Relaxed structures from a DFT study of AlMe2(OiPr) adsorbed on α-quartz SiO2(0001) with 9.7 geminal silanols per nm²

They can include metastable forms and reference structures, such as a clean host or a free molecule. Learned potentials proposed many of the starting structures, and made any amorphous part.

A slab (AlC5H41O85Si35), relaxed in r2SCAN+rVV10 with the first 56 atoms held:
167
Lattice="12.8783 0 0 -6.4392 11.153 0 0 0 33" pbc="T T F"
O 4.898 0.035 5
H 0.004 0.703 5.009
O 0.299 1.628 5
H 8.283 2.296 5.009
O 8.578 3.221 5
H 3.683 3.89 5.009
O 3.978 4.815 5
H -0.916 5.483 5.009
O -0.621 6.408 5
H 7.363 7.076 5.009
O 7.658 8.001 5
H 2.764 8.669 5.009
O 3.058 9.595 5
H -1.836 10.263 5.009
H 6.634 0.006 5.192
H 2.035 1.599 5.192
H 10.314 3.192 5.192
H 5.714 4.786 5.192
H 1.115 6.379 5.192
H -3.485 7.972 5.192
H 4.794 9.565 5.192
O 7.541 0.274 5.441
O 2.942 1.867 5.441
O -1.658 3.46 5.441
O 6.621 5.053 5.441
O 2.022 6.647 5.441
O -2.578 8.24 5.441
O 5.701 9.833 5.441
Si 4.106 0.968 6.098
Si -0.493 2.562 6.098
Si 7.786 4.155 6.098
Si 3.187 5.748 6.098
Si -1.413 7.341 6.098
Si 6.866 8.935 6.098
Si 2.267 10.528 6.098
O 9.677 0.513 6.697
O 5.077 2.107 6.697
O 0.478 3.7 6.697
O 8.757 5.293 6.697
O 4.157 6.887 6.697
O -0.442 8.48 6.697
O -5.042 10.073 6.697
O -0.869 1.538 7.291
O 7.41 3.131 7.291
O 2.81 4.724 7.291
O -1.789 6.317 7.291
O 6.49 7.911 7.291
O 1.891 9.504 7.291
O -2.709 11.097 7.291
Si 10.744 0.739 7.89
Si 6.144 2.333 7.89
Si 1.545 3.926 7.89
Si -3.054 5.519 7.89
Si 5.224 7.113 7.89
Si 0.625 8.706 7.89
Si -3.974 10.299 7.89
O 6.615 0.914 8.488
O 2.025 2.506 8.473
O 10.298 4.105 8.5
O 5.726 5.692 8.459
O 1.076 7.281 8.49
O -3.501 8.89 8.514
O 4.769 10.465 8.474
O 10.086 1.576 9.104
O 5.454 3.165 9.086
O 0.865 4.755 9.1
O 9.14 6.36 9.09
O 4.552 7.941 9.1
O -0.056 9.539 9.095
O -4.662 11.144 9.089
Si 1.752 1.486 9.695
Si 10.036 3.068 9.712
Si 5.42 4.666 9.666
Si 0.81 6.249 9.706
Si -3.774 7.845 9.717
Si 4.506 9.44 9.694
Si -0.098 11.033 9.698
O 3.958 4.916 10.293
O 4.89 0.083 10.376
O 0.314 1.733 10.387
O 8.567 3.251 10.367
O -0.641 6.433 10.394
O 7.653 8.053 10.401
O 3.049 9.634 10.365
O 7.484 0.108 10.816
O 2.902 1.723 10.805
O -1.713 3.317 10.848
O 6.545 4.879 10.807
O 1.949 6.501 10.823
O 5.654 9.697 10.803
O -2.639 8.049 10.853
Si 3.274 5.826 11.439
Si 4.189 1.036 11.48
Si -0.393 2.658 11.512
Si 7.835 4.183 11.465
Si -1.353 7.344 11.525
Si 6.94 9.014 11.491
Si 2.336 10.565 11.479
O 4.332 6.936 11.939
O 9.849 0.506 11.976
O 5.267 2.123 11.981
O 8.91 5.277 11.962
O -4.866 10.103 12.002
O 0.645 3.754 12.068
O -0.289 8.419 12.069
O 2.896 4.945 12.728
O 3.733 0.221 12.797
O -0.863 1.783 12.79
O 7.404 3.382 12.797
O -1.839 6.477 12.812
O 6.452 8.214 12.808
O 1.881 9.732 12.782
Si 10.739 0.918 13.263
Si 6.156 2.476 13.29
Si 1.646 4.098 13.315
Si -3.187 5.742 13.287
Si 5.198 7.297 13.261
Si 0.657 8.821 13.325
Si -3.952 10.473 13.293
O 6.914 1.231 13.994
O 2.382 2.798 13.953
O 5.947 6.045 13.969
O 1.427 7.602 14.05
O -3.216 9.239 14.028
H 1.948 1.942 14.144
H 9.944 3.509 14.092
O 4.96 10.845 14.079
H 6.52 0.357 14.193
H 8.841 1.667 14.208
O 9.786 1.911 14.166
H 5.547 5.175 14.165
H 7.796 6.511 14.183
O 8.747 6.739 14.154
H -3.657 8.383 14.205
H 4.566 9.958 14.198
H 0.606 0.044 14.296
O 1.56 0.228 14.294
H 4.278 3.17 14.279
O 5.233 3.371 14.294
O 10.118 4.485 14.272
H 1.081 6.697 14.253
H 3.304 7.961 14.27
O 4.257 8.178 14.261
O -0.244 9.758 14.32
O 0.898 5.027 14.396
H -1.192 9.546 14.37
H 0.238 4.541 15.045
H -1.253 7.025 15.393
O -0.658 3.77 15.883
Al -2.158 4.694 16.114
H 12.064 1.147 16.215
C -1.755 6.609 16.274
H 1.058 2.788 16.359
H -2.63 7.232 16.473
C 0.093 3.008 16.834
H 9.099 2.825 16.857
C -0.612 1.698 17.134
H 8.364 4.412 17.061
H -1.061 6.762 17.108
C 9.302 3.855 17.165
H 11.315 1.881 17.639
H 0.006 1.072 17.781
H 0.848 4.766 17.839
C 0.35 3.828 18.088
H 9.521 3.826 18.237
H -0.594 4.058 18.593
H 0.979 3.277 18.789

A slab (AlC5H41O85Si35), relaxed in r2SCAN+rVV10 with the first 56 atoms held:
167
Lattice="12.8783 0 0 -6.4392 11.153 0 0 0 33" pbc="T T F"
O 4.898 0.035 5
H 0.004 0.703 5.009
O 0.299 1.628 5
H 8.283 2.296 5.009
O 8.578 3.221 5
H 3.683 3.89 5.009
O 3.978 4.815 5
H -0.916 5.483 5.009
O -0.621 6.408 5
H 7.363 7.076 5.009
O 7.658 8.001 5
H 2.764 8.669 5.009
O 3.058 9.595 5
H -1.836 10.263 5.009
H 6.634 0.006 5.192
H 2.035 1.599 5.192
H 10.314 3.192 5.192
H 5.714 4.786 5.192
H 1.115 6.379 5.192
H -3.485 7.972 5.192
H 4.794 9.565 5.192
O 7.541 0.274 5.441
O 2.942 1.867 5.441
O -1.658 3.46 5.441
O 6.621 5.053 5.441
O 2.022 6.647 5.441
O -2.578 8.24 5.441
O 5.701 9.833 5.441
Si 4.106 0.968 6.098
Si -0.493 2.562 6.098
Si 7.786 4.155 6.098
Si 3.187 5.748 6.098
Si -1.413 7.341 6.098
Si 6.866 8.935 6.098
Si 2.267 10.528 6.098
O 9.677 0.513 6.697
O 5.077 2.107 6.697
O 0.478 3.7 6.697
O 8.757 5.293 6.697
O 4.157 6.887 6.697
O -0.442 8.48 6.697
O -5.042 10.073 6.697
O -0.869 1.538 7.291
O 7.41 3.131 7.291
O 2.81 4.724 7.291
O -1.789 6.317 7.291
O 6.49 7.911 7.291
O 1.891 9.504 7.291
O -2.709 11.097 7.291
Si 10.744 0.739 7.89
Si 6.144 2.333 7.89
Si 1.545 3.926 7.89
Si -3.054 5.519 7.89
Si 5.224 7.113 7.89
Si 0.625 8.706 7.89
Si -3.974 10.299 7.89
O 6.61 0.906 8.475
O 2.019 2.507 8.488
O 10.302 4.099 8.475
O 5.699 5.698 8.498
O 1.12 7.284 8.463
O -3.52 8.873 8.485
O 4.778 10.482 8.511
O 10.056 1.584 9.09
O 5.486 3.169 9.105
O 0.853 4.758 9.086
O 9.145 6.348 9.1
O 4.54 7.952 9.091
O -0.046 9.535 9.1
O -4.653 11.131 9.096
Si 1.745 1.473 9.698
Si 10.033 3.079 9.697
Si 5.436 4.662 9.711
Si 0.816 6.257 9.671
Si -3.787 7.843 9.702
Si 4.504 9.438 9.715
Si -0.092 11.033 9.694
O -0.643 6.502 10.306
O 4.891 0.074 10.364
O 0.293 1.677 10.372
O 8.598 3.328 10.396
O 3.967 4.845 10.366
O 7.639 8.033 10.385
O 3.052 9.645 10.396
O 7.496 0.139 10.804
O 2.887 1.7 10.818
O -1.694 3.316 10.804
O 6.566 4.911 10.846
O 1.944 6.47 10.809
O -2.649 8.097 10.82
O 5.64 9.647 10.849
Si -1.33 7.42 11.446
Si 4.178 1.002 11.48
Si -0.406 2.628 11.479
Si 7.884 4.255 11.515
Si 3.236 5.777 11.464
Si 6.926 8.941 11.518
Si 2.343 10.605 11.489
O -0.268 8.528 11.944
O 9.859 0.538 11.998
O 5.253 2.093 11.981
O 0.673 3.713 11.98
O 4.309 6.873 11.959
O 8.915 5.355 12.078
O -4.889 10.015 12.066
O -1.721 6.553 12.741
O 3.724 0.166 12.782
O -0.858 1.808 12.794
O 7.41 3.384 12.796
O 2.81 4.973 12.796
O 6.443 8.069 12.8
O 1.856 9.805 12.806
Si 10.779 0.9 13.287
Si 6.141 2.507 13.268
Si 1.562 4.067 13.289
Si -2.957 5.683 13.325
Si 5.096 7.334 13.281
Si 0.603 8.888 13.262
Si -3.942 10.409 13.323
O -2.196 4.376 13.92
O 2.321 2.823 13.994
O 1.352 7.636 13.969
O -3.171 9.184 14.037
O 5.084 10.818 14.012
O 6.812 1.288 14.086
H 10.252 3.529 14.148
H 5.336 5.111 14.094
H 6.42 0.4 14.208
H 1.926 1.949 14.194
H 4.238 3.248 14.211
O 5.184 3.493 14.175
H 0.953 6.767 14.168
H 3.205 8.102 14.186
O 4.155 8.33 14.154
H 4.64 9.964 14.198
O 1.603 0.193 14.323
H 8.899 1.611 14.297
O 9.853 1.795 14.299
H -0.318 4.759 14.272
O 0.637 4.962 14.292
O 5.531 6.08 14.264
H -3.525 8.293 14.268
H -1.286 9.554 14.276
O -0.333 9.773 14.264
O -3.702 6.583 14.432
H -5.783 11.129 14.381
H 8.555 6.134 15.129
H 7.064 8.609 15.281
H 8.301 3.619 15.428
O 7.627 5.439 16.061
Al 6.114 6.337 16.133
C 6.595 8.239 16.199
C 8.117 4.14 16.381
H 5.751 8.898 16.418
H 6.177 3.207 16.625
H -2.741 4.894 16.565
H 4.254 4.649 16.791
H 3.732 6.313 17.02
H 7.334 8.393 16.993
C 9.434 4.277 17.125
C 4.586 5.635 17.129
C 7.109 3.33 17.174
H 9.888 3.297 17.285
H 7.515 2.339 17.385
H 6.892 3.822 18.125
H 9.263 4.745 18.097
H 4.776 5.55 18.203

A slab (AlC5H41O85Si35), relaxed in r2SCAN+rVV10 with the first 56 atoms held:
167
Lattice="12.8783 0 0 -6.4392 11.153 0 0 0 33" pbc="T T F"
O 4.898 0.035 5
H 0.004 0.703 5.009
O 0.299 1.628 5
H 8.283 2.296 5.009
O 8.578 3.221 5
H 3.683 3.89 5.009
O 3.978 4.815 5
H -0.916 5.483 5.009
O -0.621 6.408 5
H 7.363 7.076 5.009
O 7.658 8.001 5
H 2.764 8.669 5.009
O 3.058 9.595 5
H -1.836 10.263 5.009
H 6.634 0.006 5.192
H 2.035 1.599 5.192
H 10.314 3.192 5.192
H 5.714 4.786 5.192
H 1.115 6.379 5.192
H -3.485 7.972 5.192
H 4.794 9.565 5.192
O 7.541 0.274 5.441
O 2.942 1.867 5.441
O -1.658 3.46 5.441
O 6.621 5.053 5.441
O 2.022 6.647 5.441
O -2.578 8.24 5.441
O 5.701 9.833 5.441
Si 4.106 0.968 6.098
Si -0.493 2.562 6.098
Si 7.786 4.155 6.098
Si 3.187 5.748 6.098
Si -1.413 7.341 6.098
Si 6.866 8.935 6.098
Si 2.267 10.528 6.098
O 9.677 0.513 6.697
O 5.077 2.107 6.697
O 0.478 3.7 6.697
O 8.757 5.293 6.697
O 4.157 6.887 6.697
O -0.442 8.48 6.697
O -5.042 10.073 6.697
O -0.869 1.538 7.291
O 7.41 3.131 7.291
O 2.81 4.724 7.291
O -1.789 6.317 7.291
O 6.49 7.911 7.291
O 1.891 9.504 7.291
O -2.709 11.097 7.291
Si 10.744 0.739 7.89
Si 6.144 2.333 7.89
Si 1.545 3.926 7.89
Si -3.054 5.519 7.89
Si 5.224 7.113 7.89
Si 0.625 8.706 7.89
Si -3.974 10.299 7.89
O 6.624 0.913 8.474
O 2.018 2.51 8.499
O 10.32 4.098 8.464
O 5.679 5.688 8.487
O 1.096 7.296 8.511
O -3.509 8.871 8.471
O 4.78 10.473 8.487
O 10.053 1.571 9.087
O 5.463 3.162 9.099
O 0.861 4.764 9.09
O 9.15 6.349 9.099
O 4.545 7.946 9.096
O -0.063 9.552 9.089
O -4.632 11.134 9.105
Si 1.755 1.474 9.711
Si 10.017 3.07 9.671
Si 5.41 4.657 9.703
Si 0.822 6.25 9.714
Si -3.772 7.848 9.693
Si 4.504 9.44 9.698
Si -0.087 11.047 9.696
O 8.557 3.313 10.306
O 4.917 0.145 10.393
O 0.284 1.651 10.363
O 3.958 4.847 10.385
O -0.632 6.449 10.393
O 7.654 8.049 10.368
O 3.052 9.646 10.37
O 7.503 0.13 10.805
O 2.882 1.722 10.848
O -1.733 3.282 10.81
O 6.548 4.906 10.822
O 1.957 6.46 10.849
O -2.621 8.106 10.799
O 5.645 9.669 10.819
Si 7.867 4.227 11.447
Si 4.203 1.069 11.515
Si -0.443 2.583 11.463
Si 3.246 5.758 11.517
Si -1.338 7.414 11.484
Si 6.937 8.976 11.484
Si 2.352 10.596 11.477
O 8.927 5.337 11.944
O 9.868 0.529 11.981
O 0.64 3.671 11.956
O -0.253 8.495 11.984
O -4.875 10.073 11.991
O 5.231 2.173 12.076
O 4.309 6.833 12.062
O 7.478 3.355 12.739
O 3.736 0.193 12.794
O -0.872 1.786 12.798
O 2.763 4.888 12.801
O -1.829 6.621 12.804
O 6.482 8.135 12.783
O 1.899 9.774 12.791
Si 10.757 0.88 13.29
Si 6.232 2.499 13.327
Si 1.418 4.149 13.277
Si -3.081 5.702 13.261
Si 5.255 7.226 13.321
Si 0.656 8.866 13.278
Si -3.977 10.481 13.274
O 6.972 1.191 13.943
O -2.327 4.451 13.967
O 6.021 6.001 14.039
O 1.395 7.634 14.013
O 5.074 10.79 13.998
H 6.537 0.337 14.135
H 1.688 1.929 14.117
O 0.463 5.141 14.138
O -3.313 9.249 14.078
H 0.573 0.085 14.225
O 1.519 0.323 14.186
H 10.151 3.581 14.165
H -0.488 4.911 14.164
H 0.951 6.781 14.196
H -3.71 8.364 14.199
H 4.68 9.915 14.195
H 8.879 1.576 14.279
O 9.833 1.778 14.293
O 1.864 2.908 14.276
H 5.669 5.105 14.262
H 7.906 6.364 14.272
O 8.859 6.582 14.264
O 4.357 8.162 14.32
H -1.237 9.572 14.265
O -0.284 9.764 14.274
O 5.492 3.415 14.426
H 3.41 7.948 14.375
H 4.897 2.946 15.133
H 3.302 5.524 15.329
O 3.935 2.281 16.039
H -1.745 10.865 16.047
Al 2.422 3.204 16.119
C 2.818 5.123 16.226
H 1.949 5.752 16.435
H 6.462 1.476 16.533
H -3.374 11.034 16.723
C 4.126 0.049 16.916
H 0.887 1.307 16.969
H 0.039 2.848 16.981
H 3.531 5.287 17.043
C 4.4 1.52 17.162
C 1.007 2.374 17.181
C 5.873 1.8 17.394
H 6.046 2.866 17.548
H -2.014 10.596 17.773
H 3.84 1.835 18.055
H 6.231 1.261 18.274
H 1.171 2.464 18.259

A slab (AlC5H41O85Si35), relaxed in r2SCAN+rVV10 with the first 56 atoms held:
167
Lattice="12.8783 0 0 -6.4392 11.153 0 0 0 33" pbc="T T F"
O 4.898 0.035 5
H 0.004 0.703 5.009
O 0.299 1.628 5
H 8.283 2.296 5.009
O 8.578 3.221 5
H 3.683 3.89 5.009
O 3.978 4.815 5
H -0.916 5.483 5.009
O -0.621 6.408 5
H 7.363 7.076 5.009
O 7.658 8.001 5
H 2.764 8.669 5.009
O 3.058 9.595 5
H -1.836 10.263 5.009
H 6.634 0.006 5.192
H 2.035 1.599 5.192
H 10.314 3.192 5.192
H 5.714 4.786 5.192
H 1.115 6.379 5.192
H -3.485 7.972 5.192
H 4.794 9.565 5.192
O 7.541 0.274 5.441
O 2.942 1.867 5.441
O -1.658 3.46 5.441
O 6.621 5.053 5.441
O 2.022 6.647 5.441
O -2.578 8.24 5.441
O 5.701 9.833 5.441
Si 4.106 0.968 6.098
Si -0.493 2.562 6.098
Si 7.786 4.155 6.098
Si 3.187 5.748 6.098
Si -1.413 7.341 6.098
Si 6.866 8.935 6.098
Si 2.267 10.528 6.098
O 9.677 0.513 6.697
O 5.077 2.107 6.697
O 0.478 3.7 6.697
O 8.757 5.293 6.697
O 4.157 6.887 6.697
O -0.442 8.48 6.697
O -5.042 10.073 6.697
O -0.869 1.538 7.291
O 7.41 3.131 7.291
O 2.81 4.724 7.291
O -1.789 6.317 7.291
O 6.49 7.911 7.291
O 1.891 9.504 7.291
O -2.709 11.097 7.291
Si 10.744 0.739 7.89
Si 6.144 2.333 7.89
Si 1.545 3.926 7.89
Si -3.054 5.519 7.89
Si 5.224 7.113 7.89
Si 0.625 8.706 7.89
Si -3.974 10.299 7.89
O 6.599 0.911 8.495
O 2.021 2.507 8.483
O 10.293 4.099 8.491
O 5.707 5.695 8.48
O 1.096 7.283 8.476
O -3.496 8.881 8.487
O 4.777 10.468 8.475
O 10.076 1.574 9.102
O 5.463 3.168 9.093
O 0.868 4.762 9.097
O 9.149 6.353 9.095
O 4.537 7.943 9.092
O -0.047 9.541 9.102
O -4.652 11.136 9.094
Si 1.755 1.478 9.7
Si 10.039 3.068 9.71
Si 5.427 4.664 9.691
Si 0.829 6.259 9.696
Si -3.767 7.846 9.697
Si 4.495 9.439 9.687
Si -0.094 11.033 9.713
O 4.901 0.067 10.418
O 0.309 1.693 10.383
O 8.585 3.262 10.392
O 3.974 4.884 10.357
O -0.621 6.474 10.374
O 7.649 8.046 10.357
O 3.045 9.656 10.361
O 7.499 0.134 10.819
O 2.905 1.71 10.812
O -1.69 3.313 10.821
O 6.569 4.888 10.812
O 1.975 6.51 10.808
O -2.632 8.081 10.825
O 5.636 9.671 10.809
Si 4.175 1.016 11.511
Si -0.387 2.642 11.496
Si 7.859 4.204 11.489
Si 3.273 5.825 11.47
Si -1.331 7.401 11.494
Si 6.934 8.984 11.459
Si 2.357 10.6 11.479
O -4.877 10.095 11.949
O 9.883 0.524 11.987
O 5.241 2.096 12.04
O 0.684 3.729 12.005
O 8.921 5.308 11.989
O 4.348 6.919 11.972
O -0.267 8.493 12.015
O 3.673 0.195 12.818
O -0.845 1.803 12.799
O 7.399 3.388 12.805
O 2.834 4.995 12.779
O -1.782 6.544 12.789
O 6.511 8.167 12.787
O 1.908 9.771 12.789
Si -3.928 10.318 13.235
Si 10.8 0.882 13.277
Si 6.156 2.487 13.322
Si 1.579 4.118 13.311
Si -3.031 5.64 13.275
Si 5.254 7.265 13.273
Si 0.665 8.867 13.291
O -3.124 9.063 13.84
O 6.916 1.256 14.046
O -2.286 4.386 13.97
O 5.986 6.015 13.988
O 1.413 7.628 14.008
O 5.141 10.778 13.953
O 2.258 2.913 14.122
H -3.546 8.219 14.114
H 10.191 3.523 14.192
H -0.33 4.875 14.206
O 0.622 5.074 14.245
H 5.571 5.149 14.184
H 1.005 6.75 14.173
H 4.726 9.914 14.165
H -5.941 10.915 14.162
H 6.516 0.387 14.25
H 8.909 1.546 14.294
O 9.865 1.733 14.313
H 4.268 3.213 14.316
O 5.228 3.398 14.312
H 7.98 6.351 14.298
O 8.937 6.529 14.307
H 3.384 7.991 14.28
O 4.34 8.18 14.275
H -1.187 9.579 14.333
O -0.238 9.781 14.302
O -4.976 10.907 14.391
H 1.787 2.526 14.96
H 4.26 0.598 15.514
O 1.196 1.827 16.12
H -0.857 3.549 16.125
Al 1.806 0.171 16.239
C 3.763 0.095 16.352
H -2.269 10.235 16.418
H 1.479 4.462 16.652
H 11.523 1.994 16.807
C -0.772 2.896 16.996
H 6.033 10.252 17.005
H 7.337 9.073 17.073
C 0.684 2.549 17.245
H 4.103 0.619 17.252
C -5.788 10.123 17.26
C 1.541 3.776 17.5
H 2.585 3.493 17.644
H -1.203 3.416 17.855
H 0.737 1.893 18.127
H -5.707 10.266 18.342
H 1.201 4.306 18.392

The free adsorbate (AlC5H13O), relaxed in r2SCAN+rVV10:
20
AlC5H13O
Al -0.696 1.042 -0.481
C -2.174 0.228 0.498
H -2.976 0.942 0.704
H -1.864 -0.209 1.45
H -2.619 -0.586 -0.084
C -0.862 2.71 -1.459
H -1.68 2.67 -2.185
H 0.051 2.967 -1.999
H -1.096 3.543 -0.789
C 0.658 -2.093 -0.315
C 1.47 -0.838 -0.031
C 1.744 -0.668 1.455
O 0.831 0.31 -0.544
H 1.196 -2.987 0.005
H 0.454 -2.179 -1.383
H -0.295 -2.059 0.22
H 2.433 -0.923 -0.553
H 2.313 0.246 1.633
H 0.802 -0.603 2.007
H 2.312 -1.512 1.85
